Relaxed structures from a DFT study of CH3C(CH2)OH adsorbed on Ir(111)

They can include metastable forms and reference structures, such as a clean host or a free molecule. Learned potentials proposed many of the starting structures, and made any amorphous part.

A slab (C3H6Ir96O), relaxed in rev-vdW-DF2 with the first 64 atoms held:
106
Lattice="10.9144 0 0 -5.4572 9.4522 0 0 0 27.5" pbc="T T F"
Ir 1.364 0.788 6
Ir 4.093 0.788 6
Ir 6.822 0.788 6
Ir 9.55 0.788 6
Ir 0 3.151 6
Ir 2.729 3.151 6
Ir 5.457 3.151 6
Ir 8.186 3.151 6
Ir -1.364 5.514 6
Ir 1.364 5.514 6
Ir 4.093 5.514 6
Ir 6.822 5.514 6
Ir -2.729 7.877 6
Ir 0 7.877 6
Ir 2.729 7.877 6
Ir 5.457 7.877 6
Ir 0 0 8.228
Ir 2.729 0 8.228
Ir 5.457 0 8.228
Ir 8.186 0 8.228
Ir -1.364 2.363 8.228
Ir 1.364 2.363 8.228
Ir 4.093 2.363 8.228
Ir 6.822 2.363 8.228
Ir -2.729 4.726 8.228
Ir 0 4.726 8.228
Ir 2.729 4.726 8.228
Ir 5.457 4.726 8.228
Ir -4.093 7.089 8.228
Ir -1.364 7.089 8.228
Ir 1.364 7.089 8.228
Ir 4.093 7.089 8.228
Ir 0 1.575 10.456
Ir 2.729 1.575 10.456
Ir 5.457 1.575 10.456
Ir 8.186 1.575 10.456
Ir -1.364 3.938 10.456
Ir 1.364 3.938 10.456
Ir 4.093 3.938 10.456
Ir 6.822 3.938 10.456
Ir -2.729 6.301 10.456
Ir 0 6.301 10.456
Ir 2.729 6.301 10.456
Ir 5.457 6.301 10.456
Ir -4.093 8.665 10.456
Ir -1.364 8.665 10.456
Ir 1.364 8.665 10.456
Ir 4.093 8.665 10.456
Ir 1.364 0.788 12.684
Ir 4.093 0.788 12.684
Ir 6.822 0.788 12.684
Ir 9.55 0.788 12.684
Ir 0 3.151 12.684
Ir 2.729 3.151 12.684
Ir 5.457 3.151 12.684
Ir 8.186 3.151 12.684
Ir -1.364 5.514 12.684
Ir 1.364 5.514 12.684
Ir 4.093 5.514 12.684
Ir 6.822 5.514 12.684
Ir -2.729 7.877 12.684
Ir 0 7.877 12.684
Ir 2.729 7.877 12.684
Ir 5.457 7.877 12.684
Ir 5.452 0.004 14.918
Ir 4.106 2.35 14.908
Ir 1.372 2.354 14.901
Ir 6.817 2.35 14.914
Ir 9.544 2.354 14.896
Ir -2.726 4.724 14.903
Ir 0 4.724 14.885
Ir 2.732 4.719 14.898
Ir 5.464 4.719 14.896
Ir -4.081 7.088 14.9
Ir -1.354 7.105 14.914
Ir 1.363 7.094 14.909
Ir 4.096 7.085 14.901
Ir -5.452 9.447 14.903
Ir -2.712 9.446 14.901
Ir 2.71 9.438 14.935
Ir 0.002 1.569 17.081
Ir 2.706 1.579 17.063
Ir 8.211 1.577 17.077
Ir -1.355 3.928 17.079
Ir 1.37 3.928 17.078
Ir 6.837 3.944 17.083
Ir 4.1 3.95 17.076
Ir -2.722 6.295 17.086
Ir 0.005 6.254 17.065
Ir 2.749 6.276 17.082
Ir 5.472 6.295 17.082
Ir 1.408 8.643 17.112
Ir -4.072 8.652 17.084
Ir 4.131 8.656 17.083
Ir 5.444 1.605 17.166
Ir -1.337 8.655 17.215
C 5.076 1.097 19.194
O 0.787 8.51 19.248
C -0.59 9.064 19.179
H 0.712 7.531 19.341
H 4.183 1.62 19.562
H 5.961 1.394 19.78
H -1.512 7.375 20.192
C -1.427 8.467 20.29
H -2.442 8.887 20.254
H -0.976 8.712 21.269

A slab (C3H6Ir96O), relaxed in rev-vdW-DF2 with the first 64 atoms held:
106
Lattice="10.9144 0 0 -5.4572 9.4522 0 0 0 27.5" pbc="T T F"
Ir 1.364 0.788 6
Ir 4.093 0.788 6
Ir 6.822 0.788 6
Ir 9.55 0.788 6
Ir 0 3.151 6
Ir 2.729 3.151 6
Ir 5.457 3.151 6
Ir 8.186 3.151 6
Ir -1.364 5.514 6
Ir 1.364 5.514 6
Ir 4.093 5.514 6
Ir 6.822 5.514 6
Ir -2.729 7.877 6
Ir 0 7.877 6
Ir 2.729 7.877 6
Ir 5.457 7.877 6
Ir 0 0 8.228
Ir 2.729 0 8.228
Ir 5.457 0 8.228
Ir 8.186 0 8.228
Ir -1.364 2.363 8.228
Ir 1.364 2.363 8.228
Ir 4.093 2.363 8.228
Ir 6.822 2.363 8.228
Ir -2.729 4.726 8.228
Ir 0 4.726 8.228
Ir 2.729 4.726 8.228
Ir 5.457 4.726 8.228
Ir -4.093 7.089 8.228
Ir -1.364 7.089 8.228
Ir 1.364 7.089 8.228
Ir 4.093 7.089 8.228
Ir 0 1.575 10.456
Ir 2.729 1.575 10.456
Ir 5.457 1.575 10.456
Ir 8.186 1.575 10.456
Ir -1.364 3.938 10.456
Ir 1.364 3.938 10.456
Ir 4.093 3.938 10.456
Ir 6.822 3.938 10.456
Ir -2.729 6.301 10.456
Ir 0 6.301 10.456
Ir 2.729 6.301 10.456
Ir 5.457 6.301 10.456
Ir -4.093 8.665 10.456
Ir -1.364 8.665 10.456
Ir 1.364 8.665 10.456
Ir 4.093 8.665 10.456
Ir 1.364 0.788 12.684
Ir 4.093 0.788 12.684
Ir 6.822 0.788 12.684
Ir 9.55 0.788 12.684
Ir 0 3.151 12.684
Ir 2.729 3.151 12.684
Ir 5.457 3.151 12.684
Ir 8.186 3.151 12.684
Ir -1.364 5.514 12.684
Ir 1.364 5.514 12.684
Ir 4.093 5.514 12.684
Ir 6.822 5.514 12.684
Ir -2.729 7.877 12.684
Ir 0 7.877 12.684
Ir 2.729 7.877 12.684
Ir 5.457 7.877 12.684
Ir -1.359 2.354 14.895
Ir 1.368 2.356 14.898
Ir 4.096 2.359 14.898
Ir 6.826 2.358 14.901
Ir -2.723 4.726 14.901
Ir 0.004 4.725 14.9
Ir 2.737 4.729 14.9
Ir 5.461 4.727 14.898
Ir -4.092 7.093 14.899
Ir -1.36 7.088 14.899
Ir 1.374 7.091 14.896
Ir 4.1 7.101 14.924
Ir 0.006 9.45 14.904
Ir 2.745 9.442 14.926
Ir 5.452 9.44 14.93
Ir -2.724 9.451 14.896
Ir 0.021 1.596 17.068
Ir 2.741 1.569 17.082
Ir 5.465 1.572 17.084
Ir 8.187 1.593 17.072
Ir -1.351 3.934 17.082
Ir 1.379 3.935 17.086
Ir 4.106 3.929 17.08
Ir 6.834 3.932 17.082
Ir -2.715 6.295 17.087
Ir 0.01 6.294 17.082
Ir 2.726 6.282 17.072
Ir 5.483 6.273 17.069
Ir -4.057 8.653 17.086
Ir -1.351 8.658 17.085
Ir 1.357 8.654 17.081
Ir 4.099 8.667 17.247
C 4.2 9.109 19.426
H 6.163 7.613 19.536
H 10.552 0.268 19.582
H 8.723 0.166 19.678
C 4.278 7.77 19.864
H 3.157 5.95 20.043
O 5.433 7.128 20.004
H 2.168 7.453 20.078
C 3.118 6.996 20.38
H 3.182 6.993 21.483

A slab (C3H6Ir96O), relaxed in rev-vdW-DF2 with the first 64 atoms held:
106
Lattice="10.9144 0 0 -5.4572 9.4522 0 0 0 27.5" pbc="T T F"
Ir 1.364 0.788 6
Ir 4.093 0.788 6
Ir 6.822 0.788 6
Ir 9.55 0.788 6
Ir 0 3.151 6
Ir 2.729 3.151 6
Ir 5.457 3.151 6
Ir 8.186 3.151 6
Ir -1.364 5.514 6
Ir 1.364 5.514 6
Ir 4.093 5.514 6
Ir 6.822 5.514 6
Ir -2.729 7.877 6
Ir 0 7.877 6
Ir 2.729 7.877 6
Ir 5.457 7.877 6
Ir 0 0 8.228
Ir 2.729 0 8.228
Ir 5.457 0 8.228
Ir 8.186 0 8.228
Ir -1.364 2.363 8.228
Ir 1.364 2.363 8.228
Ir 4.093 2.363 8.228
Ir 6.822 2.363 8.228
Ir -2.729 4.726 8.228
Ir 0 4.726 8.228
Ir 2.729 4.726 8.228
Ir 5.457 4.726 8.228
Ir -4.093 7.089 8.228
Ir -1.364 7.089 8.228
Ir 1.364 7.089 8.228
Ir 4.093 7.089 8.228
Ir 0 1.575 10.456
Ir 2.729 1.575 10.456
Ir 5.457 1.575 10.456
Ir 8.186 1.575 10.456
Ir -1.364 3.938 10.456
Ir 1.364 3.938 10.456
Ir 4.093 3.938 10.456
Ir 6.822 3.938 10.456
Ir -2.729 6.301 10.456
Ir 0 6.301 10.456
Ir 2.729 6.301 10.456
Ir 5.457 6.301 10.456
Ir -4.093 8.665 10.456
Ir -1.364 8.665 10.456
Ir 1.364 8.665 10.456
Ir 4.093 8.665 10.456
Ir 1.364 0.788 12.684
Ir 4.093 0.788 12.684
Ir 6.822 0.788 12.684
Ir 9.55 0.788 12.684
Ir 0 3.151 12.684
Ir 2.729 3.151 12.684
Ir 5.457 3.151 12.684
Ir 8.186 3.151 12.684
Ir -1.364 5.514 12.684
Ir 1.364 5.514 12.684
Ir 4.093 5.514 12.684
Ir 6.822 5.514 12.684
Ir -2.729 7.877 12.684
Ir 0 7.877 12.684
Ir 2.729 7.877 12.684
Ir 5.457 7.877 12.684
Ir 0.003 0.013 14.922
Ir 2.725 0.001 14.893
Ir 8.2 0 14.899
Ir -1.342 2.35 14.923
Ir 1.352 2.35 14.925
Ir 4.09 2.36 14.901
Ir 6.834 2.359 14.906
Ir -2.722 4.719 14.901
Ir 0.008 4.716 14.894
Ir 2.731 4.72 14.901
Ir 5.459 4.724 14.895
Ir -4.091 7.094 14.902
Ir -1.36 7.088 14.898
Ir 1.371 7.086 14.895
Ir 4.1 7.086 14.893
Ir 0.005 9.45 14.9
Ir 2.767 1.572 17.07
Ir 5.469 1.567 17.083
Ir 8.177 1.568 17.078
Ir 1.379 3.948 17.076
Ir 4.109 3.933 17.08
Ir 6.827 3.938 17.081
Ir -1.359 3.955 17.066
Ir -2.714 6.294 17.081
Ir 0.014 6.3 17.078
Ir 2.741 6.293 17.089
Ir 5.469 6.292 17.08
Ir -4.068 8.634 17.068
Ir 4.087 8.64 17.074
Ir -1.35 8.658 17.083
Ir 1.373 8.653 17.081
Ir 0.022 1.57 17.358
H 9.055 0.348 19.448
C 0.557 1.038 19.399
C -0.611 1.837 19.557
H -4.969 9.417 19.605
H 1.51 1.488 19.688
O 9.072 1.272 19.794
H -1.384 3.846 19.755
H 0.399 3.71 19.911
C -0.558 3.22 20.133
H -0.679 3.138 21.227

A slab (C3H6Ir96O), relaxed in rev-vdW-DF2 with the first 64 atoms held:
106
Lattice="10.9144 0 0 -5.4572 9.4522 0 0 0 27.5" pbc="T T F"
Ir 1.364 0.788 6
Ir 4.093 0.788 6
Ir 6.822 0.788 6
Ir 9.55 0.788 6
Ir 0 3.151 6
Ir 2.729 3.151 6
Ir 5.457 3.151 6
Ir 8.186 3.151 6
Ir -1.364 5.514 6
Ir 1.364 5.514 6
Ir 4.093 5.514 6
Ir 6.822 5.514 6
Ir -2.729 7.877 6
Ir 0 7.877 6
Ir 2.729 7.877 6
Ir 5.457 7.877 6
Ir 0 0 8.228
Ir 2.729 0 8.228
Ir 5.457 0 8.228
Ir 8.186 0 8.228
Ir -1.364 2.363 8.228
Ir 1.364 2.363 8.228
Ir 4.093 2.363 8.228
Ir 6.822 2.363 8.228
Ir -2.729 4.726 8.228
Ir 0 4.726 8.228
Ir 2.729 4.726 8.228
Ir 5.457 4.726 8.228
Ir -4.093 7.089 8.228
Ir -1.364 7.089 8.228
Ir 1.364 7.089 8.228
Ir 4.093 7.089 8.228
Ir 0 1.575 10.456
Ir 2.729 1.575 10.456
Ir 5.457 1.575 10.456
Ir 8.186 1.575 10.456
Ir -1.364 3.938 10.456
Ir 1.364 3.938 10.456
Ir 4.093 3.938 10.456
Ir 6.822 3.938 10.456
Ir -2.729 6.301 10.456
Ir 0 6.301 10.456
Ir 2.729 6.301 10.456
Ir 5.457 6.301 10.456
Ir -4.093 8.665 10.456
Ir -1.364 8.665 10.456
Ir 1.364 8.665 10.456
Ir 4.093 8.665 10.456
Ir 1.364 0.788 12.684
Ir 4.093 0.788 12.684
Ir 6.822 0.788 12.684
Ir 9.55 0.788 12.684
Ir 0 3.151 12.684
Ir 2.729 3.151 12.684
Ir 5.457 3.151 12.684
Ir 8.186 3.151 12.684
Ir -1.364 5.514 12.684
Ir 1.364 5.514 12.684
Ir 4.093 5.514 12.684
Ir 6.822 5.514 12.684
Ir -2.729 7.877 12.684
Ir 0 7.877 12.684
Ir 2.729 7.877 12.684
Ir 5.457 7.877 12.684
Ir 5.468 0 14.9
Ir 1.368 2.354 14.899
Ir 4.103 2.366 14.9
Ir 6.829 2.36 14.908
Ir 9.554 2.352 14.9
Ir -2.73 4.726 14.9
Ir 0.003 4.723 14.896
Ir 2.74 4.726 14.895
Ir 5.463 4.737 14.908
Ir -1.366 7.087 14.903
Ir 1.374 7.09 14.898
Ir 4.105 7.089 14.922
Ir 6.808 7.08 14.908
Ir -2.727 9.446 14.894
Ir 2.742 9.441 14.918
Ir 5.448 9.434 14.912
Ir 0.013 1.579 17.079
Ir 2.747 1.572 17.083
Ir 5.47 1.571 17.083
Ir 8.2 1.576 17.084
Ir -1.352 3.932 17.081
Ir 1.373 3.925 17.081
Ir 4.103 3.926 17.073
Ir 6.839 3.932 17.083
Ir -2.709 6.291 17.081
Ir 0.007 6.292 17.08
Ir 2.702 6.278 17.066
Ir -4.048 8.682 17.058
Ir -1.345 8.66 17.081
Ir 1.368 8.656 17.079
Ir 5.458 6.296 17.216
Ir 4.122 8.65 17.201
C 4.444 8.11 19.239
C 5.215 6.814 19.348
H -3.961 7.699 19.475
H 3.491 5.553 19.742
H 3.436 8.015 19.67
H 4.981 8.944 19.715
O 6.496 6.935 19.896
H 5.067 4.758 20.034
C 4.515 5.705 20.111
H 4.467 5.995 21.176

A slab (C3H6Ir96O), relaxed in rev-vdW-DF2 with the first 64 atoms held:
106
Lattice="10.9144 0 0 -5.4572 9.4522 0 0 0 27.5" pbc="T T F"
Ir 1.364 0.788 6
Ir 4.093 0.788 6
Ir 6.822 0.788 6
Ir 9.55 0.788 6
Ir 0 3.151 6
Ir 2.729 3.151 6
Ir 5.457 3.151 6
Ir 8.186 3.151 6
Ir -1.364 5.514 6
Ir 1.364 5.514 6
Ir 4.093 5.514 6
Ir 6.822 5.514 6
Ir -2.729 7.877 6
Ir 0 7.877 6
Ir 2.729 7.877 6
Ir 5.457 7.877 6
Ir 0 0 8.228
Ir 2.729 0 8.228
Ir 5.457 0 8.228
Ir 8.186 0 8.228
Ir -1.364 2.363 8.228
Ir 1.364 2.363 8.228
Ir 4.093 2.363 8.228
Ir 6.822 2.363 8.228
Ir -2.729 4.726 8.228
Ir 0 4.726 8.228
Ir 2.729 4.726 8.228
Ir 5.457 4.726 8.228
Ir -4.093 7.089 8.228
Ir -1.364 7.089 8.228
Ir 1.364 7.089 8.228
Ir 4.093 7.089 8.228
Ir 0 1.575 10.456
Ir 2.729 1.575 10.456
Ir 5.457 1.575 10.456
Ir 8.186 1.575 10.456
Ir -1.364 3.938 10.456
Ir 1.364 3.938 10.456
Ir 4.093 3.938 10.456
Ir 6.822 3.938 10.456
Ir -2.729 6.301 10.456
Ir 0 6.301 10.456
Ir 2.729 6.301 10.456
Ir 5.457 6.301 10.456
Ir -4.093 8.665 10.456
Ir -1.364 8.665 10.456
Ir 1.364 8.665 10.456
Ir 4.093 8.665 10.456
Ir 1.364 0.788 12.684
Ir 4.093 0.788 12.684
Ir 6.822 0.788 12.684
Ir 9.55 0.788 12.684
Ir 0 3.151 12.684
Ir 2.729 3.151 12.684
Ir 5.457 3.151 12.684
Ir 8.186 3.151 12.684
Ir -1.364 5.514 12.684
Ir 1.364 5.514 12.684
Ir 4.093 5.514 12.684
Ir 6.822 5.514 12.684
Ir -2.729 7.877 12.684
Ir 0 7.877 12.684
Ir 2.729 7.877 12.684
Ir 5.457 7.877 12.684
Ir 8.195 0.004 14.901
Ir -1.355 2.376 14.923
Ir 1.359 2.365 14.898
Ir 4.096 2.36 14.9
Ir 6.835 2.363 14.894
Ir -2.709 4.715 14.922
Ir -0.016 4.71 14.926
Ir 2.724 4.72 14.907
Ir 5.466 4.724 14.903
Ir -4.088 7.084 14.903
Ir -1.362 7.079 14.893
Ir 1.365 7.08 14.899
Ir 4.098 7.087 14.895
Ir -5.453 9.448 14.893
Ir -2.725 9.449 14.895
Ir 0.005 9.451 14.898
Ir 0.031 1.543 17.074
Ir 2.743 1.565 17.084
Ir 5.467 1.567 17.081
Ir 8.184 1.55 17.066
Ir 1.401 3.93 17.078
Ir 4.11 3.93 17.083
Ir 6.811 3.934 17.071
Ir -2.721 6.31 17.079
Ir 0.016 6.319 17.065
Ir 2.746 6.298 17.079
Ir 5.463 6.298 17.083
Ir -4.078 8.655 17.083
Ir -1.352 8.663 17.077
Ir 1.377 8.657 17.085
Ir 4.107 8.656 17.081
Ir -1.358 3.934 17.363
H 0.555 2.703 19.438
C -1.857 3.397 19.413
H 9.129 2.324 19.614
C -0.689 4.196 19.553
H 8.108 3.847 19.714
H 0.085 6.209 19.726
O 0.547 3.631 19.773
H -1.691 6.069 19.926
C -0.729 5.581 20.126
H -0.578 5.501 21.218
